Trigonal NaSc3HgSb3As from first principles

NaSc3HgSb3As was built from NaY3HgP4 (P-43m; itself a randomly generated crystal) by replacing Y by Sc, then replacing P by Sb, then replacing 25% of the Sb by As in an ordered pattern.

Method
The geometry is from PBE (our DFT code, 420 eV cutoff) under symmetry constraints. Values from the machine-learned potential PET-OMat-S follow a separate relaxation.

Computing times, on virtual CPUs of a shared Intel Xeon (Granite Rapids) server
Method | k-points | One run
PBE (our DFT code) | 4×4×4 | 76 s on 1 CPU
revTPSS (VASP) | 4×4×4 | not given
PET-OMat-S | n/a | under 1 s on 1 CPU
One run is the wall time to compute the 9-atom cell from scratch, at fixed geometry with those k-points, plus any analysis of its bands, orbitals and charges, which differs between methods.

Spin-orbit coupling is left out of the properties listed below, though the crystal holds Hg.

Structure
The crystal is trigonal (R3m). Its primitive cell in POSCAR format:
NaSc3HgSb3As
1.0
-4.6107 2.8127 3.8179
0.1306 -5.3993 3.8179
4.6107 2.662 3.9245
Na As Sb Sc Hg
1 1 3 3 1
Direct
0.4896 0.4896 0.5104
0.7412 0.7412 0.2588
0.247 0.247 0.2464
0.247 0.7536 0.753
0.7536 0.247 0.753
0.5185 0.5185 0.0061
0.5185 0.9939 0.4815
0.9939 0.5185 0.4815
0.9906 0.9906 0.0094

Hg has 1 As at 2.78 and 3 Sb at 2.89 Å.

Stability
At 0 K, PBE finds no imaginary vibration at the zone centre.

Properties
Property | Method and value
Band gap (eV) | PBE gives 0.25
Formation energy (eV/atom) | PBE gives −0.357, PET-OMat-S gives −0.350
Volume per atom (Å³) | PBE gives 32.11, PET-OMat-S gives 32.10
Bulk modulus (GPa) | PBE gives 38, PET-OMat-S gives 37
Shear modulus (GPa) | PBE gives 11, PET-OMat-S gives 11